Relaxed structures: Zn3Ag on amorphous HfO2

The learned potential PET-MAD made the oxide and the electrode by melting and quenching. DFT then relaxed the atoms toward forces of 0.1 eV/Å.

A periodic stack of oxide and electrode (Ag20Hf42O84Zn58), relaxed in r2SCAN:
204
Lattice="10.5 0 0 0 10.5 0 0 0 27.459" pbc="T T T"
Hf 6.069 3.993 -0.001
Hf 1.098 1.518 0.139
Hf 2.33 4.805 0.077
O 7.912 5.346 0.395
Hf 10.399 8.707 0.515
Hf 7.827 1.204 0.636
O 9.705 2.041 0.822
O 0.103 4.941 1.007
O 5.945 2.191 1.09
O 1.234 10.214 1.096
O 9.007 9.988 1.194
O 1.516 7.815 1.492
O 6.865 7.439 1.566
O 3.984 9.729 1.763
O 5.719 4.814 1.911
O 2.505 5.473 1.899
O 6.711 10.303 1.867
O 1.46 2.533 1.989
O 9.593 7.529 1.973
O 7.915 3.378 2.183
Hf 7.555 5.6 2.424
Hf 9.919 3.332 2.477
Hf 0.837 6.249 2.658
Hf 8.023 8.797 2.651
Hf 2.247 9.268 2.761
O 4.126 1.647 3.03
Hf 5.745 3.1 3.001
Hf 5.292 -0.001 3.237
O 9.466 5.208 3.354
O 1.519 0.411 3.75
Hf 2.394 2.444 3.726
O 7.804 7.019 3.868
O 1.217 4.234 3.951
O 9.465 2.181 4.054
O 1.479 7.784 4.075
O 6.506 1.622 4.2
O 3.876 9.325 4.209
O 9.097 9.723 4.184
O 4.16 3.728 4.296
O 6.506 9.209 4.33
O 7.053 4.422 4.394
Hf 10.428 0.654 5.024
Hf 8.634 5.852 5.269
Hf 7.724 2.674 5.541
O 1.296 2.216 5.558
O 0.138 6.143 5.658
O 5.164 6.421 5.7
Hf 4.734 8.337 5.74
Hf 0.884 4.205 5.931
Hf 7.864 9.479 5.868
Hf 4.638 4.575 6.004
O 9.222 3.986 6.108
O 8.543 0.907 6.22
Hf 1.153 7.895 6.19
O 8.335 7.577 6.31
O 0.272 9.622 6.307
O 2.72 4.645 6.512
O 3.013 8.178 6.639
O 6.182 3.389 6.722
O 6.009 9.436 6.821
Zn 8.531 7.516 8.254
Zn 6.543 9.832 8.695
Zn 6.284 3.684 8.805
Ag 10.143 9.63 8.891
Ag 0.303 6.79 9.069
Ag 3.732 3.235 9.787
Zn 2.474 5.576 9.823
Ag 2.237 8.691 9.754
Ag 7.814 5.704 9.92
Zn 3.55 0.634 9.985
Ag 6.101 1.453 10.166
Ag 7.97 8.623 10.426
Zn 8.271 3.175 10.451
Zn 1.205 3.423 10.513
Zn 5.166 5.261 10.566
Zn 1.077 0.783 10.653
Ag 5.084 9.263 10.739
Zn 8.805 0.634 10.799
Zn 3.72 7.104 11.391
Zn 9.879 4.887 11.508
Zn 10.402 9.176 11.47
Zn 1.044 6.909 11.629
Zn 6.348 7.134 11.818
Zn 2.799 1.985 12.213
Zn 10.141 2.359 12.176
Zn 5.152 3.229 12.169
Zn 2.667 9.578 12.196
Zn 8.918 7.126 12.436
Ag 2.644 4.651 12.478
Zn 7.371 4.823 12.472
Ag 7.454 1.937 12.628
Zn 5.049 0.751 12.709
Zn 6.982 9.637 12.681
Zn 4.725 8.575 13.347
Zn 9.174 0.023 13.412
Zn 1.061 0.567 13.454
Zn 4.913 5.589 13.454
Zn 2.571 7.159 13.645
Zn 0.373 5.637 13.762
Zn 0.357 8.465 13.785
Zn 1.113 3.187 14.18
Zn 9.005 3.547 14.264
Zn 6.802 7.154 14.335
Zn 3.805 3.073 14.38
Zn 6.425 3.451 14.493
Ag 3.415 0.162 14.69
Zn 7.545 1.032 15.107
Zn 9.195 7.102 15.156
Zn 2.49 5.075 15.408
Ag 5.986 9.47 15.466
Ag 4.2 7.255 15.579
Ag 10.171 1.542 15.702
Zn 8.696 9.443 15.841
Zn 1.146 9.853 15.781
Zn 5.205 1.711 15.938
Zn 7.749 5.154 15.874
Zn 1.235 7.246 15.908
Zn 2.267 2.097 16.32
Ag 10.392 4.825 16.293
Ag 4.931 4.593 16.373
Zn 6.462 7.002 16.907
Ag 7.86 2.778 17.032
Zn 3.754 0.32 17.523
Zn 6.515 0.424 17.666
Zn 8.931 6.582 17.698
Zn 2.492 8.668 17.683
Zn 10.303 8.697 17.772
Zn 2.279 4.319 17.912
Zn 3.523 6.401 17.905
Zn 9.036 0.534 17.965
Zn 5.017 8.709 18.015
Zn 1.122 0.351 18.079
Zn 6.774 4.83 18.207
Ag 0.014 2.831 18.336
Ag 5.141 2.647 18.438
Zn 1.063 6.472 18.41
Ag 7.685 8.755 18.397
Zn 2.551 2.181 18.95
O 6.915 5.255 20.049
O 0.409 6.349 20.283
O 2.567 1.967 20.919
Hf 6.88 7.086 20.923
O 9.174 3.946 21.123
O 4.944 7.307 21.052
Hf 1.766 0.117 21.221
O 7.374 1.593 21.349
O 10.291 10.015 21.341
Hf 7.251 3.685 21.427
Hf 0.43 4.665 21.412
O 2.038 8.577 21.365
O 5.143 3.02 21.502
O 8.623 8.055 21.468
O 3.884 10.278 21.508
Hf 0.116 7.848 21.604
O 6.499 9.586 21.627
Hf 5.536 0.946 22.055
O 2.507 5.049 22.177
Hf 3.925 8.413 22.231
Hf 8.346 10.148 22.236
Hf 3.255 3.183 22.354
O 7.013 5.871 22.488
O 0.967 3.027 22.591
O 0.204 6.051 22.883
O 1.634 0.35 23.266
O 7.32 3.575 23.443
O 9.19 1.134 23.534
O 4.189 1.753 23.531
O 0.194 8.459 23.589
O 6.713 0.673 23.709
O 2.676 7.643 23.9
O 4.494 5.849 24.014
O 4.835 8.997 23.974
O 8.258 9.02 24.009
Hf 0.381 1.885 24.09
Hf 2.043 5.625 24.146
Hf 6.44 5.329 24.307
O 2.721 3.647 24.464
Hf 7.749 2.165 24.849
Hf 1.571 9.375 24.755
O 6.487 7.405 24.947
Hf 9.512 7.407 24.895
Hf 6.569 9.575 25.009
O 9.593 3.079 25.088
O 5.831 3.38 25.378
O 8.252 5.685 25.376
Hf 4.337 7.373 25.377
Hf 4.07 2.384 25.494
O 0.294 5.71 25.474
O 0.755 0.603 25.732
O 5.205 0.668 25.883
O 2.817 6.122 26.111
O 0.493 8.317 26.056
O 3.077 9.015 26.114
O 7.742 0.483 26.231
O 5.559 5.787 26.523
Hf 9.595 4.457 26.594
O 8.698 8.075 26.647
O 1.084 3.38 26.729
O 7.818 3.024 26.804
O 5.595 8.681 26.781
O 3.035 1.305 26.978
Hf 7.038 7.068 27.057
O 3.978 3.718 27.216
Hf 4.178 10.149 27.253

A periodic stack of oxide and electrode (Ag20Hf42O84Zn58), relaxed in r2SCAN:
204
Lattice="10.5 0 0 0 10.5 0 0 0 27.1853" pbc="T T T"
O 6.886 0.864 0.043
O 9.591 0.12 0.245
Hf 2.75 1.808 0.291
O 8.485 3.318 0.51
O 1.496 5.777 0.52
Hf 5.811 6.941 0.544
Hf 5.306 10.263 0.645
Hf 6.509 2.785 0.659
O 4.157 8.546 0.912
O 4.002 6.132 1.017
O 1.271 8.397 0.972
O 6.805 8.755 1.107
O 4.646 1.739 1.341
O 9.586 5.425 1.275
O 9.362 8.201 1.442
Hf 10.412 3.558 1.606
O 2.083 0.439 1.694
Hf 0.047 9.953 1.852
O 1.956 3.029 1.964
O 7.11 6.231 1.967
Hf 3.534 4.467 2.095
Hf 0.34 6.807 2.09
O 5.486 3.984 2.205
O 10.259 1.671 2.424
O 7.092 2.14 2.591
O 5.276 10.285 2.692
Hf 7.757 8.117 2.898
O 8.696 10.093 2.916
O 0.691 4.958 3.183
O 2.151 7.505 3.217
Hf 3.815 8.903 3.23
Hf 1.9 1.495 3.503
Hf 7.058 4.618 3.48
O 5.442 7.819 3.498
Hf 5.331 1.68 3.557
O 9.435 7.162 3.731
Hf 8.646 1.41 3.785
O 3.563 2.791 3.784
O 8.874 3.648 3.792
O 3.547 5.367 3.839
O 0.843 10.131 3.847
O 3.511 0.301 4.327
O 5.846 3.633 4.737
O 7.164 6.171 4.662
O 0.733 2.367 4.843
O 6.816 1.001 4.863
O 7.493 8.676 4.865
Hf 0.168 4.226 4.981
Hf 2.453 6.704 5.081
O 3.63 8.352 5.25
O 9.253 0.593 5.548
Hf 3.98 3.985 5.491
Hf 5.654 7.518 5.584
O 0.715 7.641 5.665
O 1.959 4.773 5.757
Hf 8.869 7.069 5.785
Hf 0.349 9.666 5.76
O 4.415 5.943 6.114
O 4.044 2.101 6.337
O 9.59 5.28 6.325
Hf 7.544 10.129 6.251
Hf 3.779 0.171 6.418
O 5.547 9.586 6.411
O 1.861 10.376 6.709
O 9.206 8.884 6.755
O 7.134 7.192 6.936
Zn 9.922 5.369 8.506
Ag 4.155 6.108 8.591
Zn 6.618 7.195 8.777
Ag 8.3 9.65 9.044
Zn 1.899 4.719 9.086
Ag 4.588 9.006 9.147
Zn 2.255 7.658 9.286
Zn 1.856 2.184 9.471
Zn 8.349 1.761 9.622
Zn 4.155 1.161 9.813
Zn 8.015 4.385 10.028
Zn 2.17 10.108 9.965
Zn 10.272 3.346 10.07
Zn 6.178 2.806 10.204
Zn 0.115 8.708 10.231
Zn 3.848 3.618 10.314
Ag 8.677 6.938 10.277
Zn 6.375 0.241 10.406
Zn 10.434 0.712 10.477
Zn 0.645 6.208 10.648
Ag 5.848 5.46 10.82
Zn 6.4 8.188 10.975
Zn 3.222 5.984 11.075
Zn 8.732 9.555 11.665
Zn 2.341 1.455 11.843
Zn 1.638 4.044 11.825
Zn 2.129 8.15 11.873
Ag 4.036 9.842 11.94
Zn 9.468 4.865 12.091
Zn 7.861 1.421 12.213
Ag 4.994 1.927 12.385
Ag 10.357 2.248 12.653
Zn 7.438 6.548 12.711
Ag 10.104 7.467 12.709
Ag 7.098 3.865 12.868
Zn 4.32 4.55 12.907
Ag 4.774 7.232 12.856
Zn 6.423 9.753 12.878
Ag 0.724 10.084 13.125
Ag 2.011 6.233 13.714
Zn 0.265 4.322 14.231
Zn 8.353 8.612 14.264
Zn 3.07 8.784 14.296
Zn 4.64 0.408 14.472
Zn 8.579 2.495 14.618
Zn 5.289 3.042 14.702
Ag 6.23 5.649 14.934
Ag 9.01 6.093 14.926
Zn 7.262 0.311 15.009
Zn 2.765 4.174 15.132
Zn 0.445 8.186 15.122
Ag 5.834 8.434 15.209
Zn 0.837 2.176 15.338
Zn 9.759 0.153 15.541
Zn 3.915 6.55 15.573
Zn 1.788 10.406 15.716
Zn 3.3 1.914 16.175
Zn 0.884 5.822 16.354
Zn 7.141 3.846 16.544
Zn 9.691 3.805 16.609
Zn 5.701 1.634 16.822
Ag 8.814 8.401 16.779
Zn 4.08 9.983 16.757
Zn 4.584 4.007 16.899
Zn 8.175 1.655 17.04
Zn 2.276 8.052 16.967
Zn 8.351 5.912 17.426
Zn 6.517 9.887 17.395
Zn 1.69 3.523 17.476
Zn 4.751 7.8 17.76
Zn 0.49 9.6 17.777
Zn 0.059 1.694 17.958
Ag 3.012 5.748 17.974
Zn 2.385 0.695 18.29
Ag 5.951 5.592 18.346
Zn 0.078 7.169 18.377
Zn 7.131 7.908 18.688
Ag 8.745 10.352 18.79
O 2.763 0.847 20.246
O 10.296 6.415 20.22
O 7.222 4.346 20.367
Hf 8.228 6.041 20.707
O 7.517 7.901 20.713
Hf 1.239 2.091 20.817
O 1.681 4.009 21.143
O 5.442 10.011 21.105
O 9.984 1.776 21.523
Hf 4.046 0.676 21.769
O 4.605 2.781 21.754
Hf 0.888 5.836 21.835
Hf 6.318 3.917 22.051
Hf 6.841 9.104 22.169
O 9.434 5.456 22.303
O 8.916 9.762 22.255
O 6.874 5.837 22.385
O 2.926 5.937 22.413
O 2.261 1.85 22.621
Hf 3.062 3.808 22.845
O 2.962 9.512 22.791
O 7.841 3.024 22.929
Hf 8.865 1.149 23.03
O 0.941 7.556 23.029
O 6.875 0.512 23.129
O 5.231 7.919 23.222
O 4.965 4.582 23.641
Hf 3.185 7.626 23.559
O 0.946 4.589 23.673
O 7.928 8.016 23.737
Hf 9.943 8.716 23.73
O 4.448 0.838 23.861
Hf 9.285 4.307 23.913
O 0.338 0.03 24.102
Hf 6.565 6.699 24.258
O 9.815 2.464 24.422
Hf 2.721 0.084 24.564
O 2.957 3.452 24.83
O 7.635 5.012 24.86
Hf 6.143 0.759 25.044
O 8.396 0.339 25.123
O 2.563 6.239 25.322
O 2.843 8.719 25.325
Hf 4.746 4.377 25.641
O 9.984 5.067 25.72
O 5.096 6.492 25.735
O 9.756 8.451 25.65
Hf 10.239 1.155 25.839
O 5.864 2.693 25.77
Hf 1.483 4.629 25.781
O 6.186 9.412 25.862
O 1.651 0.753 26.138
O 4.083 0.57 26.34
O 7.53 7.125 26.437
Hf 8.196 9.19 26.634
Hf 8.325 5.292 26.879
O 0.681 2.899 26.951
O 6.288 4.782 27.124
Hf 2.667 7.425 27.084
O 3.409 3.789 27.161

A periodic stack of oxide and electrode (Ag20Hf42O84Zn58), relaxed in r2SCAN:
204
Lattice="10.5 0 0 0 10.5 0 0 0 26.9399" pbc="T T T"
O 2.532 7.84 0.309
Hf 4.588 5.513 0.439
Hf 0.766 0.833 0.532
O 8.971 0.69 0.647
Hf 7.615 3.68 0.669
O 8.932 7.355 0.706
O 7.032 9.164 0.682
O 6.683 5.448 0.896
O 0.248 9.303 0.857
Hf 3.543 2.662 1.051
O 4.952 0.855 1.177
Hf 0.664 7.351 1.316
O 4.957 7.308 1.423
O 1.478 2.995 1.496
Hf 6.996 7.383 1.611
Hf 3.739 9.15 1.556
O 2.294 10.498 1.752
O 9.247 3.376 2.032
O 6.91 2.344 2.075
O 4.127 4.458 2.09
O 0.175 0.97 2.571
Hf 8.719 1.401 2.557
O 0.365 5.756 2.598
O 2.258 8.075 2.899
O 3.86 2.182 3.067
O 10.14 8.225 3.103
O 7.422 0.033 3.208
Hf 5.63 1.134 3.165
Hf 0.519 3.746 3.322
O 6.936 7.981 3.449
O 4.562 9.77 3.366
Hf 0.877 9.837 3.483
O 7.586 5.541 3.765
Hf 4.093 3.977 4.077
O 2.237 4.73 4.1
Hf 9.707 6.604 4.291
O 8.838 2.174 4.475
O 4.614 5.9 4.5
Hf 2.54 6.765 4.455
O 5.966 3.022 4.561
O 1.186 2.418 4.66
O 9.789 4.579 4.779
O 9.744 10.251 4.823
Hf 7.687 9.405 4.937
O 2.223 10.384 4.936
Hf 7.846 3.917 4.978
Hf 6.41 6.669 5.07
O 5.917 0.534 5.197
O 0.818 6.922 5.306
Hf 4.239 9.6 5.411
O 8.406 7.585 5.462
O 3.355 7.921 5.767
O 5.971 8.522 5.79
O 3.755 2.979 5.917
Hf 2.186 1.587 6.075
Hf 9.286 1.205 6.222
O 6.982 5.178 6.319
Hf 5.462 2.021 6.492
O 7.651 2.524 6.674
O 3.963 0.593 6.801
O 8.062 10.269 6.81
O 0.52 1.478 7.196
Zn 7.003 5.474 8.325
Zn 7.329 9.569 8.528
Zn 7.901 2.934 8.671
Zn 5.766 7.586 8.82
Zn 0.268 2.674 8.87
Ag 4.379 5.126 9.028
Zn 1.619 5.183 8.971
Zn 3.221 7.534 9.335
Ag 5.434 2.322 9.358
Zn 4.9 9.875 9.382
Ag 9.444 5.041 9.452
Zn 8.338 7.426 9.456
Zn 0.453 7.288 9.629
Ag 2.744 2.985 9.711
Zn 6.878 0.604 10.52
Zn 7.071 4.307 10.596
Zn 1.858 9.243 10.619
Ag 9.708 9.426 10.715
Ag 9.093 1.968 10.788
Zn 1.051 1.098 10.996
Zn 0.602 3.866 11.149
Ag 3.634 0.771 11.158
Ag 5.458 6.436 11.224
Ag 2.679 5.826 11.424
Zn 4.715 3.862 11.465
Ag 6.975 8.659 11.605
Zn 4.124 8.73 11.691
Zn 8.311 6.403 11.828
Zn 0.662 7.485 12.185
Zn 2.544 2.926 12.378
Ag 6.887 2.429 12.531
Zn 9.012 4.107 12.562
Zn 8.281 0.189 12.683
Zn 5.522 0.128 12.878
Zn 10.326 1.985 13.21
Zn 6.437 5.04 13.195
Ag 0.715 9.952 13.258
Ag 1.005 5.142 13.441
Zn 9.085 8.301 13.419
Zn 5.342 7.552 13.594
Zn 2.702 7.513 13.68
Zn 3.024 0.739 13.762
Zn 4.825 2.885 14.02
Zn 3.98 5.278 13.971
Zn 8.985 5.92 14.373
Ag 7.079 9.174 14.707
Zn 7.68 3.61 14.798
Zn 9.285 0.246 14.924
Zn 2.399 3.24 14.872
Zn 6.555 1.25 15.071
Zn 0.503 7.424 15.118
Zn 4.649 9.731 15.224
Ag 10.287 3.643 15.344
Zn 2.194 9.353 15.396
Zn 6.504 6.217 15.473
Zn 1.034 1.184 15.681
Zn 2.05 5.547 15.945
Ag 4.093 7.195 16.027
Zn 3.969 1.583 16.079
Zn 8.67 7.628 16.333
Zn 8.599 2.056 16.533
Zn 4.175 4.383 16.558
Zn 0.066 9.418 16.769
Zn 6.27 3.219 16.993
Zn 8.148 5.018 16.977
Zn 8.138 10.051 17.133
Zn 10.446 5.851 17.201
Zn 6.271 8.352 17.158
Ag 1.762 3.225 17.457
Zn 5.867 0.499 17.608
Ag 3.505 9.882 17.699
Ag 1.814 7.693 17.751
Zn 5.89 5.828 17.925
Zn 9.811 3.599 18.208
Zn 0.141 1.16 18.254
Zn 4.018 2.298 18.389
Zn 4.338 7.642 18.803
Ag 7.937 1.674 18.932
O 0.881 0.292 19.925
O 3.319 5.086 20.102
Hf 1.405 4.912 20.237
O 3.848 1.78 20.266
O 0.263 6.616 20.403
Hf 0.669 8.779 20.416
O 9.173 9.12 20.425
Hf 5.091 5.498 20.813
O 4.676 7.587 20.858
O 1.187 2.984 20.967
O 5.964 3.616 21.032
Hf 2.174 1.188 21.201
O 7.706 1.462 21.189
Hf 5.594 1.58 21.426
O 9.468 4.457 21.534
O 2.322 9.474 21.52
O 6.009 10.043 21.53
O 7.173 5.793 21.797
Hf 8.124 9.942 21.843
Hf 9.203 6.617 21.891
Hf 4.298 9.107 22.052
Hf 7.634 3.747 22.308
O 1.7 5.072 22.312
O 0.074 8.178 22.355
O 3.916 0.768 22.567
O 7.721 8.053 22.665
O 4.546 5.699 22.778
Hf 0.39 3.53 22.857
O 1.448 1.696 23.155
O 6.386 2.197 23.188
O 9.45 0.012 23.278
O 9.108 2.813 23.575
Hf 6.341 6.729 23.633
O 9.458 5.86 23.677
O 4.881 8.295 23.759
O 6.762 4.617 24.03
Hf 2.874 5.313 23.966
Hf 0.482 9.21 24.016
O 3.767 3.323 24.229
O 2.061 7.152 24.278
Hf 3.023 1.329 24.477
O 2.441 9.795 24.538
O 1.204 4.17 24.646
Hf 5.683 3.102 24.845
Hf 9.03 1.4 25.035
O 4.95 1.136 25.147
O 9.876 8.15 25.239
O 4.354 6.234 25.425
O 7.261 6.982 25.354
Hf 3.415 8.111 25.386
O 7.731 10.3 25.368
O 10.497 0.025 25.604
Hf 9.111 6.269 25.589
O 7.327 2.293 26.026
O 10.413 2.35 26.235
O 2.513 1.592 26.45
O 9.037 4.47 26.449
Hf 6.064 0.182 26.511
O 4.561 9.347 26.561
Hf 0.833 4.098 26.654
O 0.49 6.083 26.689
Hf 8.951 9.274 26.747
O 2.851 4.453 26.831
O 5.272 3.548 26.861

A periodic stack of oxide and electrode (Ag20Hf42O84Zn58), relaxed in r2SCAN:
204
Lattice="10.5 0 0 0 10.5 0 0 0 27.0936" pbc="T T T"
Hf 8.693 9.249 0.127
Hf 5.651 6.918 0.394
O 1.812 0.192 0.651
O 4.341 0.502 0.698
O 9.974 7.72 0.694
O 1.645 5.238 0.925
O 6.969 8.598 0.862
O 4.882 3.421 1.146
O 2.022 7.937 1.125
O 6.933 1.013 1.257
O 7.123 5.711 1.389
O 4.46 8.574 1.351
O 10.412 2.254 1.591
O 2.47 2.861 1.566
O 9.567 4.847 1.568
O 9.656 9.993 1.804
O 4.31 6.115 1.987
Hf 5.847 9.99 2.231
Hf 2.806 0.965 2.297
Hf 0.787 3.99 2.322
Hf 8.661 1.419 2.387
Hf 0.212 8.331 2.519
O 7.816 3.167 2.87
Hf 4.585 4.272 2.881
Hf 3.354 7.699 2.876
O 4.488 0.557 3.192
Hf 8.164 5.123 3.211
O 2.021 9.572 3.151
O 9.269 7.032 3.341
O 1.496 6.8 3.402
O 7.513 10.422 3.497
O 2.621 4.35 3.671
O 5.24 8.592 3.703
O 6.069 5.217 3.851
O 10.09 4.137 4.031
O 9.678 1.278 4.128
O 2.083 1.575 4.224
O 4.92 2.856 4.41
O 10.264 9.11 4.549
O 3.486 7.288 4.903
Hf 1.423 10.302 5.048
Hf 2.07 5.865 5.159
O 8.006 5.798 5.302
Hf 8.385 10.471 5.282
Hf 9.391 7.274 5.359
Hf 3.077 3.003 5.467
Hf 10.057 2.725 5.593
Hf 4.835 8.935 5.6
Hf 5.903 5.533 5.849
O 3.846 4.906 5.897
O 6.217 10.478 5.872
O 8.081 1.878 5.987
Hf 5.981 2.092 5.959
O 1.308 3.759 5.975
O 3.025 9.738 5.958
O 0.564 6.655 6.135
O 0.188 0.824 6.321
O 8.369 8.708 6.321
O 5.767 7.438 6.563
O 6.374 3.878 6.742
O 4.155 1.994 6.799
Zn 7.304 8.185 7.946
Zn 0.177 0.581 8.318
Ag 8.816 3.1 8.299
Zn 3.382 2.381 8.694
Zn 0.928 3.041 8.756
Ag 1.111 8.768 9.29
Zn 2.808 4.603 9.655
Ag 8.993 9.782 9.918
Zn 7.158 1.288 9.989
Zn 5.192 3.546 9.956
Ag 7.31 6.526 9.974
Ag 6.122 9.191 9.962
Ag 1.905 0.76 10.22
Ag 10.112 4.828 10.217
Zn 4.624 0.882 10.262
Ag 4.453 6.548 10.361
Zn 9.667 1.913 10.495
Zn 7.66 3.781 10.625
Zn 9.839 7.303 10.672
Zn 1.846 6.701 10.832
Zn 1.36 3.131 11.411
Ag 3.443 9.098 11.416
Zn 5.957 5.1 12.031
Zn 6.01 2.391 12.117
Ag 0.565 9.116 12.06
Zn 8.525 5.712 12.232
Zn 5.969 7.803 12.223
Zn 3.115 4.87 12.271
Zn 8.413 8.558 12.302
Zn 5.659 10.365 12.374
Ag 8.226 0.74 12.515
Ag 3.337 1.573 12.457
Zn 9.516 3.284 12.618
Zn 0.615 5.375 12.639
Zn 0.433 1.136 12.711
Zn 2.212 7.421 13.392
Zn 4.53 6.364 13.654
Zn 4.574 3.528 13.94
Zn 10.039 7.304 13.879
Zn 2.058 10.053 13.936
Zn 7.199 3.818 13.982
Ag 1.76 3.243 14.079
Zn 7.304 6.61 14.205
Ag 4.367 8.989 14.224
Zn 7.085 9.337 14.31
Zn 6.28 1.384 14.438
Zn 9.395 4.858 14.621
Ag 9.767 9.911 14.553
Zn 8.933 2.043 14.828
Zn 3.644 1.371 15.06
Zn 1.251 5.685 15.149
Zn 0.929 1.203 15.527
Zn 5.631 5.132 15.669
Zn 1.127 8.245 15.808
Ag 3.389 6.909 15.893
Zn 5.943 7.725 16.007
Zn 3.29 4.062 16.136
Ag 8.692 7.89 16.163
Zn 5.466 10.305 16.315
Zn 0.456 3.567 16.415
Zn 8.048 10.356 16.533
Zn 8.064 3.839 16.658
Zn 2.857 10.034 16.692
Zn 6.78 1.79 17.101
Zn 9.678 5.669 17.072
Zn 0.098 10.006 17.272
Zn 9.435 1.733 17.436
Zn 4.265 1.689 17.547
Zn 7.178 6.111 17.525
Zn 1.744 5.576 17.684
Zn 5.678 3.85 17.841
Ag 1.683 1.673 18.009
Zn 4.535 6.03 18.138
Zn 5.046 8.63 18.113
Zn 0.005 7.659 18.168
Ag 2.655 7.939 18.417
Zn 3.247 3.744 18.709
Ag 10.41 3.841 18.939
Hf 0.583 9.949 20.028
O 0.128 7.978 20.159
O 2.553 9.806 20.523
O 0.899 1.464 20.649
O 3.191 3.435 20.667
O 4.763 0.671 20.844
O 7.97 5.882 20.84
Hf 4.471 9.115 20.936
Hf 2.872 1.489 21.145
O 9.771 3.737 21.119
O 6.598 8.963 21.118
O 9.469 10.452 21.157
O 4.835 6.932 21.288
O 5.881 3.97 21.43
O 7.829 2.103 21.555
Hf 3.862 5.112 21.639
O 2.021 5.872 21.666
Hf 0.297 6.797 21.805
Hf 6.783 7.059 21.83
Hf 7.93 4.189 21.928
Hf 5.841 2.011 22.084
Hf 9.953 1.967 22.053
Hf 8.083 9.783 22.425
O 8.788 7.851 22.503
O 2.074 0.573 22.823
O 0.967 8.285 22.823
O 3.937 2.206 22.861
O 6.377 0.266 23.048
O 4.006 9.049 23.013
O 1.111 2.898 23.391
O 7.109 5.588 23.372
O 10.005 5.783 23.429
O 4.291 5.045 23.549
O 9.016 0.707 23.619
O 9.036 3.329 23.597
O 6.769 8.218 23.773
O 6.514 2.931 23.881
Hf 2.102 9.392 23.901
Hf 2.641 1.85 24.402
Hf 8.481 6.932 24.436
Hf 5.441 9.605 24.479
Hf 0.238 4.235 24.625
Hf 5.702 4.617 24.792
Hf 8.125 1.951 24.941
O 1.147 0.451 25.129
O 3.628 0.003 25.158
O 8.999 8.53 25.412
O 1.801 5.32 25.503
O 6.448 0.654 25.604
O 4.257 2.9 25.642
O 1.962 8.254 25.665
O 9.696 5.819 25.924
O 7.063 6.101 25.9
O 1.694 2.849 26.004
O 9.618 3.135 26.027
O 4.917 8.334 26.027
O 7.032 3.352 26.377
O 4.588 5.463 26.428
O 9.069 0.676 26.509
Hf 1.018 6.773 26.75
Hf 0.441 1.391 26.777
Hf 3.061 4.14 26.922
Hf 3.228 9.322 26.945
Hf 5.616 1.888 27.012
Hf 8.328 4.809 27.078
